Relaxed structures from a DFT study of a 5-layer stack of MoS2 in AbA BcB CaC AcA CaC stacking; sites lettered from the bottom, anions in capitals

They can include metastable forms, forms that only their symmetry keeps from distorting, and reference structures, such as a clean host or a free molecule. Many lattices were held, and may come from another functional.

A free-standing sheet (5 Mo and 10 S atoms), relaxed in r2SCAN+rVV10:
15
Lattice="2.7463 -1.5856 0 2.7463 1.5856 0 0 0 43" pbc="T T F"
S 0 0 7.509
Mo 1.831 0 9.067
S 0 0 10.626
S 1.831 0 13.724
Mo 3.662 0 15.282
S 1.831 0 16.841
S 3.662 0 19.93
Mo 0 0 21.488
S 3.662 0 23.047
S 0 0 26.155
Mo 3.662 0 27.714
S 0 0 29.273
S 3.662 0 32.39
Mo 0 0 33.949
S 3.662 0 35.507

A free-standing sheet (5 Mo and 10 S atoms), relaxed in rev-vdW-DF2:
15
Lattice="2.7394 -1.5816 0 2.7394 1.5816 0 0 0 43" pbc="T T F"
S 0 0 7.593
Mo 1.826 0 9.164
S 0 0 10.736
S 1.826 0 13.753
Mo 3.653 0 15.324
S 1.826 0 16.897
S 3.653 0 19.913
Mo 0 0 21.484
S 3.653 0 23.057
S 0 0 26.097
Mo 3.653 0 27.67
S 0 0 29.243
S 3.653 0 32.284
Mo 0 0 33.857
S 3.653 0 35.428

A free-standing sheet (5 Mo and 10 S atoms), relaxed in optB86b-vdW:
15
Lattice="2.7376 -1.5805 0 2.7376 1.5805 0 0 0 43" pbc="T T F"
S 0 0 7.55
Mo 1.825 0 9.121
S 0 0 10.694
S 1.825 0 13.732
Mo 3.65 0 15.304
S 1.825 0 16.877
S 3.65 0 19.914
Mo 0 0 21.486
S 3.65 0 23.059
S 0 0 26.118
Mo 3.65 0 27.691
S 0 0 29.264
S 3.65 0 32.324
Mo 0 0 33.897
S 3.65 0 35.468

A free-standing sheet (5 Mo and 10 S atoms), relaxed in LDA:
15
Lattice="2.7023 -1.5602 0 2.7023 1.5602 0 0 0 43" pbc="T T F"
S 0 0 7.904
Mo 1.802 0 9.46
S 0 0 11.019
S 1.802 0 13.91
Mo 3.603 0 15.468
S 1.802 0 17.027
S 3.603 0 19.92
Mo 0 0 21.478
S 3.603 0 23.038
S 0 0 25.965
Mo 3.603 0 27.524
S 0 0 29.083
S 3.603 0 32.01
Mo 0 0 33.569
S 3.603 0 35.126
